Relaxed structures: I41/amd Sn(110) on Cmcm ZrTe5(010)

12 cells of Sn(110) on 3 of ZrTe5(010), with [1-17] along [100]; the film is strained by +3.4% and +1.1% in the plane and −1.5% along its normal. The learned potential PET-MAD placed the film on the substrate, for up to three pairs of terminations. DFT then relaxed up to 6 Å on each side of the interface, with the rest of the substrate held and the rest of the film rigid, and the same atoms of each slab alone.

The interface (Sn72Te60Zr12), relaxed in r2SCAN+rVV10:
144
Lattice="12.0477 0 0 0 13.6843 0 0 0 38.4" pbc="T T F"
Te 2.003 2.036 6.766
Te 6.019 2.036 6.766
Te 10.035 2.036 6.766
Te 2 4.793 6.758
Te 6.016 4.793 6.758
Te 10.032 4.793 6.758
Te 4.014 10.272 8.163
Te 8.03 10.272 8.163
Te 12.045 10.272 8.163
Zr 4.009 3.423 8.455
Zr 8.025 3.423 8.455
Zr 12.041 3.423 8.455
Te 2.003 7.713 8.852
Te 6.019 7.713 8.852
Te 10.035 7.713 8.852
Te 2.001 12.814 8.854
Te 6.017 12.814 8.854
Te 10.033 12.814 8.854
Te 4.013 0.89 10.032
Te 8.029 0.89 10.032
Te 12.045 0.89 10.032
Te 4.011 5.956 10.028
Te 8.026 5.956 10.028
Te 12.042 5.956 10.028
Zr 2.009 10.264 10.394
Zr 6.025 10.264 10.394
Zr 10.041 10.264 10.394
Te 2.003 3.431 10.68
Te 6.019 3.431 10.68
Te 10.035 3.431 10.68
Te 0 8.884 12.083
Te 4.016 8.884 12.083
Te 8.032 8.884 12.083
Te 0 11.642 12.083
Te 4.016 11.642 12.083
Te 8.032 11.642 12.083
Te 0 2.042 14.137
Te 4.016 2.042 14.137
Te 8.032 2.042 14.137
Te 0 4.8 14.137
Te 4.016 4.8 14.137
Te 8.032 4.8 14.137
Zr 2.003 3.421 15.812
Zr 6.029 3.414 15.788
Zr 10.034 3.432 15.771
Te 6.054 10.236 15.917
Te 2.002 10.258 15.924
Te 10.01 10.273 15.894
Te 3.998 7.795 16.376
Te 8.046 7.798 16.402
Te 12.026 7.786 16.419
Te 4.004 12.708 16.418
Te 8.016 12.735 16.375
Te 12.031 12.726 16.379
Te 1.985 0.9 17.426
Te 6.017 0.94 17.405
Te 10.013 0.969 17.361
Te 6.023 5.89 17.357
Te 10.024 5.891 17.435
Te 2.01 5.932 17.455
Te 8.041 3.408 18.03
Te 12.033 3.404 18.006
Te 4.009 3.451 18.023
Zr 4.053 10.22 18.153
Zr 8.059 10.27 18.217
Zr 11.98 10.275 18.156
Te 10.035 12.083 19.6
Te 6.074 8.531 19.731
Te 10.035 8.617 19.731
Te 1.969 8.777 19.716
Te 6.026 11.883 19.684
Te 2.04 11.621 19.804
Sn 6.636 5.79 20.836
Sn 2.994 0.944 21.037
Sn 6.328 1.223 20.984
Sn 0.483 5.58 21.202
Sn 0.317 2.466 21.313
Sn 4.494 3.725 21.441
Sn 9.446 1.512 21.497
Sn 9.523 5.983 21.482
Sn 9.532 10.487 21.95
Sn 6.49 10.203 22.136
Sn 3.191 12.007 23.063
Sn 3.684 8.905 23.153
Sn 3.06 5.814 23.296
Sn 0.376 8.023 23.296
Sn 0.174 11.176 23.288
Sn 6.141 13.04 23.356
Sn 8.961 3.749 23.494
Sn 6.104 6.889 23.616
Sn 0.065 0.588 23.657
Sn 9.055 8.001 23.728
Sn 9.158 13.164 23.715
Sn 6.143 2.751 23.824
Sn 3.097 1.612 23.91
Sn 11.937 4.628 23.989
Sn 10.613 2.254 25.702
Sn 4.754 4.684 25.673
Sn 7.952 5.701 25.723
Sn 7.827 10.109 25.683
Sn 7.737 1.109 25.805
Sn 1.901 3.482 25.796
Sn 10.928 6.855 25.795
Sn 1.947 7.998 25.844
Sn 4.922 9.1 25.829
Sn 10.61 11.418 25.787
Sn 1.778 12.528 25.761
Sn 4.682 13.637 25.82
Sn 1.71 1.124 27.791
Sn 4.722 2.265 27.791
Sn 7.734 3.405 27.791
Sn 10.745 4.545 27.791
Sn 1.71 5.686 27.791
Sn 4.722 6.826 27.791
Sn 7.734 7.967 27.791
Sn 10.745 9.107 27.791
Sn 1.71 10.247 27.791
Sn 4.722 11.388 27.791
Sn 7.734 12.528 27.791
Sn 10.745 13.668 27.791
Sn 6.222 0.551 29.879
Sn 9.234 1.692 29.879
Sn 0.198 2.832 29.879
Sn 3.21 3.972 29.879
Sn 6.222 5.113 29.879
Sn 9.234 6.253 29.879
Sn 0.198 7.393 29.879
Sn 3.21 8.534 29.879
Sn 6.222 9.674 29.879
Sn 9.234 10.815 29.879
Sn 0.198 11.955 29.879
Sn 3.21 13.095 29.879
Sn 0.213 0.547 31.804
Sn 3.225 1.688 31.804
Sn 6.237 2.828 31.804
Sn 9.249 3.969 31.804
Sn 0.213 5.109 31.804
Sn 3.225 6.249 31.804
Sn 6.237 7.39 31.804
Sn 9.249 8.53 31.804
Sn 0.213 9.67 31.804
Sn 3.225 10.811 31.804
Sn 6.237 11.951 31.804
Sn 9.249 13.091 31.804

The strained slab of I41/amd Sn(110) alone (Sn72), relaxed in r2SCAN+rVV10:
72
Lattice="12.0477 0 0 0 13.6843 0 0 0 24" pbc="T T F"
Sn 0.571 4.945 6.626
Sn 2.881 0.501 6.673
Sn 0.161 2.033 6.725
Sn 6.177 1.127 6.782
Sn 9.621 5.787 6.848
Sn 3.919 3.508 6.891
Sn 6.695 4.986 7.027
Sn 9.443 10.818 7.02
Sn 9.284 1.597 7.367
Sn 9.62 8.213 8.526
Sn 0.629 7.992 8.653
Sn 3.588 8.72 8.738
Sn 7.039 9.937 8.674
Sn 11.903 11.242 8.724
Sn 2.894 11.788 8.679
Sn 5.834 12.711 8.858
Sn 3.104 5.561 9.029
Sn 8.885 3.987 9.117
Sn 6.221 7.072 9.087
Sn 8.928 12.947 9.162
Sn 11.945 0.628 9.306
Sn 6.036 2.818 9.271
Sn 2.919 1.66 9.407
Sn 11.885 4.981 9.467
Sn 10.612 7.131 11.155
Sn 4.702 0.153 11.327
Sn 7.717 1.208 11.315
Sn 10.585 2.4 11.293
Sn 1.752 3.622 11.299
Sn 7.767 5.825 11.343
Sn 1.805 12.658 11.33
Sn 4.788 4.686 11.385
Sn 1.7 8.138 11.423
Sn 4.729 9.204 11.424
Sn 7.796 10.363 11.445
Sn 10.635 11.557 11.357
Sn 10.566 0.123 13.343
Sn 1.531 1.263 13.343
Sn 4.543 2.404 13.343
Sn 7.555 3.544 13.343
Sn 10.566 4.684 13.343
Sn 1.531 5.824 13.343
Sn 4.543 6.965 13.343
Sn 7.555 8.105 13.343
Sn 10.566 9.246 13.343
Sn 1.531 10.386 13.343
Sn 4.543 11.526 13.343
Sn 7.555 12.667 13.343
Sn 6.043 0.69 15.43
Sn 9.055 1.83 15.43
Sn 0.019 2.971 15.43
Sn 3.031 4.111 15.43
Sn 6.043 5.251 15.43
Sn 9.055 6.392 15.43
Sn 0.019 7.532 15.43
Sn 3.031 8.672 15.43
Sn 6.043 9.813 15.43
Sn 9.055 10.953 15.43
Sn 0.019 12.094 15.43
Sn 3.031 13.234 15.43
Sn 0.034 0.686 17.356
Sn 3.046 1.827 17.356
Sn 6.058 2.967 17.356
Sn 9.07 4.107 17.356
Sn 0.034 5.248 17.356
Sn 3.046 6.388 17.356
Sn 6.058 7.528 17.356
Sn 9.07 8.669 17.356
Sn 0.034 9.809 17.356
Sn 3.046 10.949 17.356
Sn 6.058 12.09 17.356
Sn 9.07 13.23 17.356
